Relaxed surfaces of Nd5Te6 (C2/m)

Miller indices refer to the conventional cell with roughly a = 7.8 Å, b = 13.5 Å, c = 7.8 Å, beta = 109.5°. A slab's termination, or an adsorbate's site, needn't be the most stable one. Unless it was free, the lattice is the bulk crystal's, which may come from another functional.

A (10-1) slab with H added as an adsorbate (1 H, 15 Nd and 18 Te atoms), relaxed in RPBE with the first 22 atoms held:
34
Lattice="9.0371 0 0 0 13.5379 0 0 0 22.0704" pbc="T T F"
Te 2.237 0 6.03
Te 6.795 0 6.372
Te 2.295 4.499 6.49
Te 6.737 4.471 6.489
Te 2.295 9.038 6.49
Te 6.737 9.067 6.489
Nd 0.009 2.265 6.731
Nd 0.009 11.272 6.731
Nd 4.502 2.226 6.805
Nd 4.502 11.312 6.805
Nd 4.531 6.769 6.928
Te 9.009 6.769 9.511
Te 0.092 2.16 9.746
Te 0.092 11.378 9.746
Nd 6.775 0 9.785
Te 4.421 2.16 9.825
Nd 2.257 4.545 9.785
Nd 6.775 4.477 9.785
Nd 2.257 8.993 9.785
Nd 6.775 9.061 9.785
Te 4.421 11.378 9.825
Te 4.541 6.769 10.06
H 1.934 5.975 11.368
Nd 0.304 6.491 12.623
Nd 0.096 2.066 12.79
Nd 0.088 11.204 12.767
Nd 4.597 11.153 12.84
Nd 4.583 2.122 12.868
Te 6.912 4.336 13.049
Te 6.929 8.949 13.035
Te 2.311 8.952 13.086
Te 6.833 13.417 13.217
Te 2.303 4.147 13.506
Te 2.367 13.373 13.517

A (10-1) slab with H added as an adsorbate (1 H, 15 Nd and 18 Te atoms), relaxed in RPBE with the first 22 atoms held:
34
Lattice="9.0371 0 0 0 13.5379 0 0 0 22.0704" pbc="T T F"
Te 2.237 0 6.03
Te 6.795 0 6.372
Te 2.295 4.499 6.49
Te 6.737 4.471 6.489
Te 2.295 9.038 6.49
Te 6.737 9.067 6.489
Nd 0.009 2.265 6.731
Nd 0.009 11.272 6.731
Nd 4.502 2.226 6.805
Nd 4.502 11.312 6.805
Nd 4.531 6.769 6.928
Te 9.009 6.769 9.511
Te 0.092 2.16 9.746
Te 0.092 11.378 9.746
Nd 6.775 0 9.785
Te 4.421 2.16 9.825
Nd 2.257 4.545 9.785
Nd 6.775 4.477 9.785
Nd 2.257 8.993 9.785
Nd 6.775 9.061 9.785
Te 4.421 11.378 9.825
Te 4.541 6.769 10.06
H 2.009 6.769 11.203
Nd 0.324 6.769 12.599
Nd 0.116 2.198 12.773
Nd 4.618 2.243 12.85
Nd 0.116 11.34 12.773
Nd 4.618 11.295 12.85
Te 6.948 4.461 13.046
Te 6.948 9.077 13.046
Te 6.862 0 13.225
Te 2.344 4.383 13.194
Te 2.344 9.155 13.194
Te 2.39 0 13.537

A (10-1) slab with OH added as an adsorbate (1 H, 15 Nd, 1 O and 18 Te atoms), relaxed in RPBE with the first 22 atoms held:
35
Lattice="9.0371 0 0 0 13.5379 0 0 0 22.0704" pbc="T T F"
Te 2.237 0 6.03
Te 6.795 0 6.372
Te 2.295 4.499 6.49
Te 6.737 4.471 6.489
Te 2.295 9.038 6.49
Te 6.737 9.067 6.489
Nd 0.009 2.265 6.731
Nd 0.009 11.272 6.731
Nd 4.502 2.226 6.805
Nd 4.502 11.312 6.805
Nd 4.531 6.769 6.928
Te 9.009 6.769 9.511
Te 0.092 2.16 9.746
Te 0.092 11.378 9.746
Nd 6.775 0 9.785
Te 4.421 2.16 9.825
Nd 2.257 4.545 9.785
Nd 6.775 4.477 9.785
Nd 2.257 8.993 9.785
Nd 6.775 9.061 9.785
Te 4.421 11.378 9.825
Te 4.541 6.769 10.06
Nd 9.015 6.823 12.641
Nd 0.007 2.206 12.766
Nd 0.006 11.264 12.758
Nd 4.479 11.27 12.844
Te 2.158 4.528 13.042
Te 6.864 4.492 13.02
Te 2.232 9.017 13.095
Te 6.776 9.059 13.081
Te 6.752 13.513 13.149
Nd 4.473 2.309 13.448
Te 2.209 13.47 13.501
O 4.583 2.456 15.535
H 4.619 2.706 16.466

A (10-1) slab (15 Nd and 18 Te atoms), relaxed in RPBE with the first 22 atoms held:
33
Lattice="9.0371 0 0 0 13.5379 0 0 0 22.0704" pbc="T T F"
Te 2.237 0 6.03
Te 6.795 0 6.372
Te 2.295 4.499 6.49
Te 6.737 4.471 6.489
Te 2.295 9.038 6.49
Te 6.737 9.067 6.489
Nd 0.009 2.265 6.731
Nd 0.009 11.272 6.731
Nd 4.502 2.226 6.805
Nd 4.502 11.312 6.805
Nd 4.531 6.769 6.928
Te 9.009 6.769 9.511
Te 0.092 2.16 9.746
Te 0.092 11.378 9.746
Nd 6.775 0 9.785
Te 4.421 2.16 9.825
Nd 2.257 4.545 9.785
Nd 6.775 4.477 9.785
Nd 2.257 8.993 9.785
Nd 6.775 9.061 9.785
Te 4.421 11.378 9.825
Te 4.541 6.769 10.06
Nd 9.021 6.769 12.646
Nd 0.008 2.219 12.765
Nd 4.5 2.264 12.841
Nd 0.008 11.319 12.764
Nd 4.5 11.274 12.841
Te 2.213 4.495 13.087
Te 6.814 4.469 13.081
Te 2.213 9.041 13.087
Te 6.812 9.069 13.08
Te 6.751 0 13.205
Te 2.274 -0.001 13.539

A (131) slab with H added as an adsorbate (1 H, 15 Nd and 18 Te atoms), relaxed in RPBE with the first 22 atoms held:
34
Lattice="10.1012 0 0 4.0622 12.138 0 0 0 22.0436" pbc="T T F"
Te 10.622 6.582 6.058
Te 6.552 4.547 6.411
Te 4.596 8.564 6.415
Te 8.523 0.544 6.479
Te 2.521 2.554 6.46
Te 8.671 10.614 6.478
Nd 7.594 7.618 6.726
Nd 9.603 3.534 6.76
Nd 3.53 5.565 6.795
Nd 11.695 9.626 6.764
Nd 5.517 1.514 6.947
Te 5.602 11.636 9.468
Te 7.734 7.526 9.735
Nd 8.598 0.507 9.772
Nd 2.504 2.529 9.772
Te 9.61 3.654 9.77
Nd 6.522 4.538 9.776
Te 3.423 5.626 9.808
Nd 4.635 8.615 9.768
Te 11.649 9.498 9.774
Nd 8.654 10.623 9.772
Te 5.556 1.516 10.076
H 2.971 1.053 11.301
Nd 5.792 12.003 12.562
Nd 9.527 3.658 12.793
Nd 3.549 5.725 12.835
Nd 7.626 7.694 12.751
Nd 11.682 9.739 12.778
Te 8.718 0.583 13.056
Te 6.54 4.706 13.127
Te 4.643 8.792 13.11
Te 8.67 10.688 13.088
Te 2.401 2.888 13.37
Te 10.619 6.731 13.493

A (131) slab with H added as an adsorbate (1 H, 15 Nd and 18 Te atoms), relaxed in RPBE with the first 22 atoms held:
34
Lattice="10.1012 0 0 4.0622 12.138 0 0 0 22.0436" pbc="T T F"
Te 10.622 6.582 6.058
Te 6.552 4.547 6.411
Te 4.596 8.564 6.415
Te 8.523 0.544 6.479
Te 2.521 2.554 6.46
Te 8.671 10.614 6.478
Nd 7.594 7.618 6.726
Nd 9.603 3.534 6.76
Nd 3.53 5.565 6.795
Nd 11.695 9.626 6.764
Nd 5.517 1.514 6.947
Te 5.602 11.636 9.468
Te 7.734 7.526 9.735
Nd 8.598 0.507 9.772
Nd 2.504 2.529 9.772
Te 9.61 3.654 9.77
Nd 6.522 4.538 9.776
Te 3.423 5.626 9.808
Nd 4.635 8.615 9.768
Te 11.649 9.498 9.774
Nd 8.654 10.623 9.772
Te 5.556 1.516 10.076
Nd 5.606 11.643 12.608
Nd 9.557 3.521 12.787
Nd 3.555 5.524 12.823
Nd 7.635 7.548 12.759
Te 8.663 0.496 13.021
Te 2.484 2.528 13.044
Te 6.546 4.563 13.107
Te 4.627 8.582 13.087
Nd 11.625 9.596 13.138
Te 8.571 10.573 13.064
Te 10.615 6.496 13.477
H 12.002 9.778 15.167

A (131) slab with H added as an adsorbate (1 H, 15 Nd and 18 Te atoms), relaxed in RPBE with the first 22 atoms held:
34
Lattice="10.1012 0 0 4.0622 12.138 0 0 0 22.0436" pbc="T T F"
Te 10.622 6.582 6.058
Te 6.552 4.547 6.411
Te 4.596 8.564 6.415
Te 8.523 0.544 6.479
Te 2.521 2.554 6.46
Te 8.671 10.614 6.478
Nd 7.594 7.618 6.726
Nd 9.603 3.534 6.76
Nd 3.53 5.565 6.795
Nd 11.695 9.626 6.764
Nd 5.517 1.514 6.947
Te 5.602 11.636 9.468
Te 7.734 7.526 9.735
Nd 8.598 0.507 9.772
Nd 2.504 2.529 9.772
Te 9.61 3.654 9.77
Nd 6.522 4.538 9.776
Te 3.423 5.626 9.808
Nd 4.635 8.615 9.768
Te 11.649 9.498 9.774
Nd 8.654 10.623 9.772
Te 5.556 1.516 10.076
H 10.172 1.283 11.453
Nd 5.333 11.75 12.57
Nd 9.505 3.122 12.732
Nd 3.522 5.482 12.828
Nd 7.566 7.477 12.756
Nd 11.49 9.467 12.81
Te 8.457 10.502 13.046
Te 2.501 2.482 13.1
Te 6.509 4.499 13.107
Te 4.521 8.561 13.112
Te 8.32 0.248 13.364
Te 10.551 6.412 13.47

A (131) slab with OH added as an adsorbate (1 H, 15 Nd, 1 O and 18 Te atoms), relaxed in RPBE with the first 22 atoms held:
35
Lattice="10.1012 0 0 4.0622 12.138 0 0 0 22.0436" pbc="T T F"
Te 10.622 6.582 6.058
Te 6.552 4.547 6.411
Te 4.596 8.564 6.415
Te 8.523 0.544 6.479
Te 2.521 2.554 6.46
Te 8.671 10.614 6.478
Nd 7.594 7.618 6.726
Nd 9.603 3.534 6.76
Nd 3.53 5.565 6.795
Nd 11.695 9.626 6.764
Nd 5.517 1.514 6.947
Te 5.602 11.636 9.468
Te 7.734 7.526 9.735
Nd 8.598 0.507 9.772
Nd 2.504 2.529 9.772
Te 9.61 3.654 9.77
Nd 6.522 4.538 9.776
Te 3.423 5.626 9.808
Nd 4.635 8.615 9.768
Te 11.649 9.498 9.774
Nd 8.654 10.623 9.772
Te 5.556 1.516 10.076
Nd 5.601 11.651 12.593
Nd 7.625 7.531 12.749
Nd 9.553 3.53 12.78
Nd 3.548 5.519 12.817
Te 8.66 0.505 13.013
Te 8.555 10.568 13.044
Te 2.479 2.526 13.051
Te 6.537 4.553 13.116
Te 4.616 8.587 13.084
Nd 11.602 9.616 13.382
Te 10.602 6.478 13.481
O 11.673 9.748 15.473
H 11.638 9.923 16.42

A (131) slab (15 Nd and 18 Te atoms), relaxed in RPBE with the first 22 atoms held:
33
Lattice="10.1012 0 0 4.0622 12.138 0 0 0 22.0436" pbc="T T F"
Te 10.622 6.582 6.058
Te 6.552 4.547 6.411
Te 4.596 8.564 6.415
Te 8.523 0.544 6.479
Te 2.521 2.554 6.46
Te 8.671 10.614 6.478
Nd 7.594 7.618 6.726
Nd 9.603 3.534 6.76
Nd 3.53 5.565 6.795
Nd 11.695 9.626 6.764
Nd 5.517 1.514 6.947
Te 5.602 11.636 9.468
Te 7.734 7.526 9.735
Nd 8.598 0.507 9.772
Nd 2.504 2.529 9.772
Te 9.61 3.654 9.77
Nd 6.522 4.538 9.776
Te 3.423 5.626 9.808
Nd 4.635 8.615 9.768
Te 11.649 9.498 9.774
Nd 8.654 10.623 9.772
Te 5.556 1.516 10.076
Nd 5.634 11.64 12.591
Nd 7.629 7.583 12.748
Nd 9.558 3.52 12.776
Nd 3.56 5.545 12.814
Nd 11.66 9.625 12.782
Te 8.674 0.475 13.073
Te 2.485 2.546 13.056
Te 6.557 4.587 13.12
Te 4.609 8.611 13.127
Te 8.638 10.598 13.074
Te 10.634 6.574 13.515
